Relaxed structures from a DFT study of an adlayer of NH on Al/Rh-terminated RhAl(110)

They can include metastable forms and reference structures, such as a clean host or a free molecule. Learned potentials proposed many of the starting structures, and made any amorphous part.

A slab (Al32H14N14Rh32), relaxed in rev-vdW-DF2 with the first 32 atoms held:
92
Lattice="10.3569 0 0 -3.4523 9.7646 0 0 0 22.5" pbc="T T F"
Rh 0.863 1.221 6
Al 3.452 1.221 6
Rh 6.042 1.221 6
Al 8.631 1.221 6
Al 0 3.662 6
Rh 2.589 3.662 6
Al 5.178 3.662 6
Rh 7.768 3.662 6
Rh -0.863 6.103 6
Al 1.726 6.103 6
Rh 4.315 6.103 6
Al 6.905 6.103 6
Al -1.726 8.544 6
Rh 0.863 8.544 6
Al 3.452 8.544 6
Rh 6.042 8.544 6
Al 0 0 8.114
Rh 2.589 0 8.114
Al 5.178 0 8.114
Rh 7.768 0 8.114
Rh -0.863 2.441 8.114
Al 1.726 2.441 8.114
Rh 4.315 2.441 8.114
Al 6.905 2.441 8.114
Al -1.726 4.882 8.114
Rh 0.863 4.882 8.114
Al 3.452 4.882 8.114
Rh 6.042 4.882 8.114
Rh -2.589 7.324 8.114
Al 0 7.324 8.114
Rh 2.589 7.324 8.114
Al 5.179 7.324 8.114
Al 3.487 1.245 10.145
Al 5.167 3.622 10.145
Rh 6.024 8.556 10.146
Rh 0.862 1.215 10.201
Al 8.621 1.25 10.173
Al -0.008 3.64 10.199
Rh 2.602 3.653 10.182
Al 1.744 6.117 10.2
Rh 4.32 6.106 10.201
Al 6.898 6.095 10.177
Al 3.422 8.543 10.173
Al -1.721 8.553 10.177
Rh 6.059 1.209 10.271
Rh 7.827 3.675 10.264
Rh -0.872 6.11 10.273
Rh 0.87 8.483 10.264
Rh 2.644 0.123 12.115
Rh 5.943 4.79 12.115
Rh 7.639 7.415 12.101
Rh 1.076 4.73 12.212
Rh 4.475 9.652 12.192
Rh 4.248 2.489 12.288
Rh 9.522 2.297 12.36
Rh 2.735 7.346 12.36
Al 0.299 0.125 12.739
Al 5.162 7.001 12.738
Al 8.422 5.008 12.808
Al -0.186 7.479 12.808
N 7.958 1.531 13.345
N 2.589 1.833 13.255
N 4.312 4.272 13.254
N 2.937 9.076 13.345
Al 4.851 0.26 13.394
Al 6.551 2.664 13.394
N -0.434 4.027 13.385
N 1.238 6.389 13.384
N 6.164 8.458 13.397
N -1.587 6.616 13.672
N 7.091 4.305 13.932
N 0.033 8.967 13.931
Al 1.252 2.899 13.999
Al 2.863 5.179 14
N 0.2 1.38 14.153
H 2.94 1.476 14.164
H 4.765 4.06 14.163
N 3.946 6.676 14.154
H 8.219 1.219 14.289
N 5.234 1.792 14.312
H 3.318 8.933 14.29
H -0.494 4.164 14.412
H 1.086 6.399 14.411
H 6.248 8.399 14.425
H -1.994 6.904 14.563
H 6.701 4.891 14.671
H -0.649 9.139 14.67
H 9.822 1.307 14.863
H 3.77 7.393 14.864
H 4.598 2.242 14.973
N 1.987 4.088 15.192
H 2.307 3.862 16.134

A slab (Al32H14N14Rh32), relaxed in rev-vdW-DF2 with the first 32 atoms held:
92
Lattice="10.3569 0 0 -3.4523 9.7646 0 0 0 22.5" pbc="T T F"
Rh 0.863 1.221 6
Al 3.452 1.221 6
Rh 6.042 1.221 6
Al 8.631 1.221 6
Al 0 3.662 6
Rh 2.589 3.662 6
Al 5.178 3.662 6
Rh 7.768 3.662 6
Rh -0.863 6.103 6
Al 1.726 6.103 6
Rh 4.315 6.103 6
Al 6.905 6.103 6
Al -1.726 8.544 6
Rh 0.863 8.544 6
Al 3.452 8.544 6
Rh 6.042 8.544 6
Al 0 0 8.114
Rh 2.589 0 8.114
Al 5.178 0 8.114
Rh 7.768 0 8.114
Rh -0.863 2.441 8.114
Al 1.726 2.441 8.114
Rh 4.315 2.441 8.114
Al 6.905 2.441 8.114
Al -1.726 4.882 8.114
Rh 0.863 4.882 8.114
Al 3.452 4.882 8.114
Rh 6.042 4.882 8.114
Rh -2.589 7.324 8.114
Al 0 7.324 8.114
Rh 2.589 7.324 8.114
Al 5.179 7.324 8.114
Al 3.47 1.235 10.145
Rh 0.873 1.225 10.204
Rh 6.043 1.217 10.237
Al 8.614 1.229 10.18
Al -0.001 3.643 10.248
Al 5.179 3.633 10.157
Rh 2.584 3.676 10.158
Rh 7.83 3.668 10.248
Al 1.736 6.148 10.17
Rh 4.325 6.098 10.224
Al 6.89 6.072 10.195
Rh 0.859 8.502 10.232
Al -1.71 8.56 10.217
Al 3.417 8.55 10.173
Rh 6.023 8.554 10.159
Rh -0.882 6.097 10.25
Rh 7.639 7.373 12.118
Rh 2.694 0.146 12.181
Rh 4.395 2.384 12.248
Rh 5.997 4.708 12.183
Rh 1.168 4.921 12.204
Rh 4.37 9.665 12.213
Rh 9.409 2.222 12.346
Rh 2.69 7.354 12.331
Al 0.257 0.072 12.626
Al 5.139 6.968 12.667
Al 8.455 4.934 12.8
Al -0.292 7.59 13.023
N 2.707 1.891 13.26
N -0.34 3.997 13.298
N 7.869 1.524 13.406
N 4.466 4.069 13.38
N 1.178 6.54 13.387
N 6.134 8.416 13.366
N 2.818 9.071 13.382
N -1.641 6.553 13.729
Al 4.855 0.384 13.88
Al 6.432 2.579 13.861
Al 1.236 2.878 13.904
Al 2.973 5.013 13.937
N 0.187 1.347 14.027
N 7.14 4.255 13.983
N 3.892 6.611 14.048
N -0.064 9.089 14.108
H 3.006 1.664 14.229
H 8.21 1.14 14.303
H 4.807 3.892 14.348
H -0.46 4.189 14.314
H 3.29 8.865 14.278
H 1.289 6.47 14.415
H 6.237 8.361 14.393
H -2.142 6.769 14.595
H 6.786 4.937 14.658
H 9.87 1.234 14.791
H 3.737 7.288 14.801
H -0.819 9.327 14.757
N 5.548 1.56 15.099
N 2.081 3.958 15.138
H 4.932 1.982 15.8
H 1.714 4.25 16.044

A slab (Al32H16N16Rh32), relaxed in rev-vdW-DF2 with the first 32 atoms held:
96
Lattice="10.3569 0 0 -3.4523 9.7646 0 0 0 22.5" pbc="T T F"
Rh 0.863 1.221 6
Al 3.452 1.221 6
Rh 6.042 1.221 6
Al 8.631 1.221 6
Al 0 3.662 6
Rh 2.589 3.662 6
Al 5.178 3.662 6
Rh 7.768 3.662 6
Rh -0.863 6.103 6
Al 1.726 6.103 6
Rh 4.315 6.103 6
Al 6.905 6.103 6
Al -1.726 8.544 6
Rh 0.863 8.544 6
Al 3.452 8.544 6
Rh 6.042 8.544 6
Al 0 0 8.114
Rh 2.589 0 8.114
Al 5.178 0 8.114
Rh 7.768 0 8.114
Rh -0.863 2.441 8.114
Al 1.726 2.441 8.114
Rh 4.315 2.441 8.114
Al 6.905 2.441 8.114
Al -1.726 4.882 8.114
Rh 0.863 4.882 8.114
Al 3.452 4.882 8.114
Rh 6.042 4.882 8.114
Rh -2.589 7.324 8.114
Al 0 7.324 8.114
Rh 2.589 7.324 8.114
Al 5.179 7.324 8.114
Rh 0.88 1.241 10.142
Rh 2.59 3.657 10.138
Rh 4.312 6.088 10.149
Rh 6.066 1.188 10.228
Rh 7.761 3.629 10.167
Al -0.015 3.725 10.247
Rh 0.865 8.548 10.186
Al -1.737 8.635 10.201
Rh 5.991 8.553 10.157
Al 8.629 1.211 10.258
Al 3.442 1.265 10.335
Al 5.137 3.672 10.342
Al 1.677 6.121 10.308
Al 6.841 6.056 10.286
Al 3.445 8.539 10.278
Rh -0.968 6.149 10.379
Rh -0.42 2.169 12.259
Rh 1.4 4.603 12.338
Rh 3.073 6.984 12.341
Rh 7.338 7.883 12.307
Al 5.035 0.164 12.443
Al 6.765 2.67 12.398
Al -0.414 7.57 12.406
Rh 1.857 0.635 12.6
Rh 3.59 3.103 12.634
Al -1.634 5.058 12.642
Rh 5.344 5.45 12.62
Rh 4.477 9.648 12.556
N 8.202 1.783 13.232
N 5.264 1.876 13.223
N 7.072 4.346 13.22
N 0.057 9.172 13.228
N -0.258 3.897 13.294
N 2.801 8.75 13.284
N 1.986 5.96 13.742
N -2.569 9.119 13.675
N 6.298 6.804 13.767
N -0.979 6.44 13.929
N 2.595 1.924 14.004
N 4.352 4.378 14.015
H 1.262 6.594 14.096
H 5.281 1.899 14.257
H 8.187 1.935 14.257
H -0.274 3.767 14.321
H 7.004 4.298 14.25
H 2.715 8.692 14.314
H -0.032 9.139 14.254
Al 10.035 0.556 14.368
H 3.366 1.387 14.429
H 6.944 6.315 14.395
Al 4.765 7.543 14.445
H -1.598 7.07 14.453
H 5.062 3.855 14.553
H -0.336 6.002 14.598
N 5.042 9.348 14.613
Al 3.09 5.29 15.125
H 7.759 0.05 15.156
Al 1.563 2.664 15.355
N 0.126 1.683 15.71
N 3.874 6.772 15.798
N 2.226 4.079 16.178
H -0.393 1.729 16.585
H 4.054 6.994 16.774
H 1.902 4.351 17.105

A slab (Al32H16N16Rh32), relaxed in rev-vdW-DF2 with the first 32 atoms held:
96
Lattice="10.3569 0 0 -3.4523 9.7646 0 0 0 22.5" pbc="T T F"
Rh 0.863 1.221 6
Al 3.452 1.221 6
Rh 6.042 1.221 6
Al 8.631 1.221 6
Al 0 3.662 6
Rh 2.589 3.662 6
Al 5.178 3.662 6
Rh 7.768 3.662 6
Rh -0.863 6.103 6
Al 1.726 6.103 6
Rh 4.315 6.103 6
Al 6.905 6.103 6
Al -1.726 8.544 6
Rh 0.863 8.544 6
Al 3.452 8.544 6
Rh 6.042 8.544 6
Al 0 0 8.114
Rh 2.589 0 8.114
Al 5.178 0 8.114
Rh 7.768 0 8.114
Rh -0.863 2.441 8.114
Al 1.726 2.441 8.114
Rh 4.315 2.441 8.114
Al 6.905 2.441 8.114
Al -1.726 4.882 8.114
Rh 0.863 4.882 8.114
Al 3.452 4.882 8.114
Rh 6.042 4.882 8.114
Rh -2.589 7.324 8.114
Al 0 7.324 8.114
Rh 2.589 7.324 8.114
Al 5.179 7.324 8.114
Rh 6.081 1.195 10.14
Rh 7.806 3.635 10.149
Rh -0.826 6.074 10.14
Al 8.629 1.237 10.218
Al -0.016 3.658 10.218
Al 5.222 3.661 10.23
Al 1.696 6.108 10.187
Rh 4.316 6.103 10.219
Al 6.92 6.061 10.23
Rh 0.889 8.526 10.217
Al 3.438 8.57 10.187
Rh 0.891 1.201 10.339
Al 3.492 1.21 10.271
Rh 2.584 3.667 10.262
Al -1.703 8.51 10.271
Rh 6.035 8.547 10.262
Rh 2.676 7.262 12.229
Rh 7.701 0.093 12.339
Rh 4.936 2.147 12.305
Rh 6.591 4.494 12.333
Rh 0.753 4.914 12.339
Rh -2.104 6.837 12.305
Rh 9.33 2.557 12.395
Al 3.739 4.644 12.459
Al 5.499 7.133 12.459
Rh -0.446 9.469 12.527
Al 1.792 2.381 12.583
Al -3.374 9.722 12.583
N 3.31 1.535 13.308
N -2.07 8.573 13.308
N 2.269 3.976 13.441
N 4.165 6.209 13.392
N 5.638 8.741 13.441
N 0.414 1.538 13.537
N 1.28 6.502 13.482
N 2.927 8.832 13.482
N 7.972 1.656 13.659
N -0.63 4.137 13.659
N 5.569 3.444 13.754
N 7.241 5.808 13.754
Al 5.155 0.253 14.176
Al -0.246 7.261 14.176
H 8.614 1.203 14.338
H 3.324 1.633 14.339
H 0.011 3.683 14.338
H 1.834 6.093 14.251
H 3.497 8.446 14.251
H -2.157 8.527 14.339
H 4.888 3.941 14.351
H 2.12 4.124 14.447
H 3.966 6.35 14.391
H 6.545 6.285 14.351
H 5.449 8.832 14.447
H 0.224 1.672 14.537
N 0.195 9.016 14.5
Al 6.777 2.519 14.909
Al 8.515 4.976 14.909
H -0.47 9.486 15.126
N 5.734 1.205 15.582
N -0.95 6.397 15.583
N 7.763 3.665 15.888
H 5.689 0.871 16.542
H -0.651 6.551 16.542
H 7.832 3.616 16.902

A slab (Al32H16N16Rh32), relaxed in rev-vdW-DF2 with the first 32 atoms held:
96
Lattice="10.3569 0 0 -3.4523 9.7646 0 0 0 22.5" pbc="T T F"
Rh 0.863 1.221 6
Al 3.452 1.221 6
Rh 6.042 1.221 6
Al 8.631 1.221 6
Al 0 3.662 6
Rh 2.589 3.662 6
Al 5.178 3.662 6
Rh 7.768 3.662 6
Rh -0.863 6.103 6
Al 1.726 6.103 6
Rh 4.315 6.103 6
Al 6.905 6.103 6
Al -1.726 8.544 6
Rh 0.863 8.544 6
Al 3.452 8.544 6
Rh 6.042 8.544 6
Al 0 0 8.114
Rh 2.589 0 8.114
Al 5.178 0 8.114
Rh 7.768 0 8.114
Rh -0.863 2.441 8.114
Al 1.726 2.441 8.114
Rh 4.315 2.441 8.114
Al 6.905 2.441 8.114
Al -1.726 4.882 8.114
Rh 0.863 4.882 8.114
Al 3.452 4.882 8.114
Rh 6.042 4.882 8.114
Rh -2.589 7.324 8.114
Al 0 7.324 8.114
Rh 2.589 7.324 8.114
Al 5.179 7.324 8.114
Rh 0.901 1.194 10.164
Al 3.439 1.23 10.226
Al 8.66 1.2 10.217
Al 0.029 3.641 10.217
Rh 2.628 3.634 10.164
Al 5.165 3.671 10.226
Al 1.755 6.082 10.217
Rh 4.354 6.076 10.164
Al 6.892 6.113 10.225
Al 3.482 8.523 10.217
Rh 6.08 8.517 10.164
Al -1.74 8.554 10.225
Rh 6.051 1.214 10.257
Rh 7.777 3.655 10.257
Rh -0.854 6.096 10.257
Rh 0.873 8.537 10.257
Rh -0.398 2.115 12.318
Rh 4.345 2.419 12.319
Rh 1.328 4.556 12.319
Rh 6.071 4.861 12.318
Rh 3.051 6.993 12.319
Rh -2.56 7.302 12.319
Rh 4.777 9.435 12.318
Rh -0.834 9.743 12.319
Al 7.235 2.208 12.518
Al -1.398 4.652 12.517
Al 0.324 7.095 12.514
Al 2.054 9.532 12.518
N 5.841 1.363 13.453
N 7.567 3.804 13.453
N -1.064 6.246 13.455
N 0.662 8.686 13.455
N 2.915 1.6 13.558
N 4.643 4.039 13.558
N 6.366 6.483 13.557
N -2.266 8.925 13.558
N 9.022 0.944 13.712
N 0.396 3.383 13.715
N 2.126 5.82 13.718
N 3.845 8.263 13.715
H 3.527 1.167 14.275
H 5.257 3.606 14.274
H 6.979 6.05 14.275
H -1.655 8.493 14.277
H 8.401 1.384 14.411
H -0.227 3.823 14.412
H 1.501 6.261 14.412
H 3.222 8.704 14.412
H 5.657 1.492 14.457
H 7.384 3.934 14.457
H -1.248 6.376 14.458
H 0.476 8.815 14.458
Al 10.332 0.017 14.784
Al 1.706 2.455 14.786
Al 3.436 4.893 14.789
Al 5.157 7.338 14.786
N 0.898 1.194 15.748
N 6.068 8.525 15.749
N 2.627 3.634 15.752
N 4.362 6.071 15.75
H 0.989 1.128 16.758
H 2.729 3.559 16.76
H 4.45 6.011 16.761
H 6.178 8.449 16.756
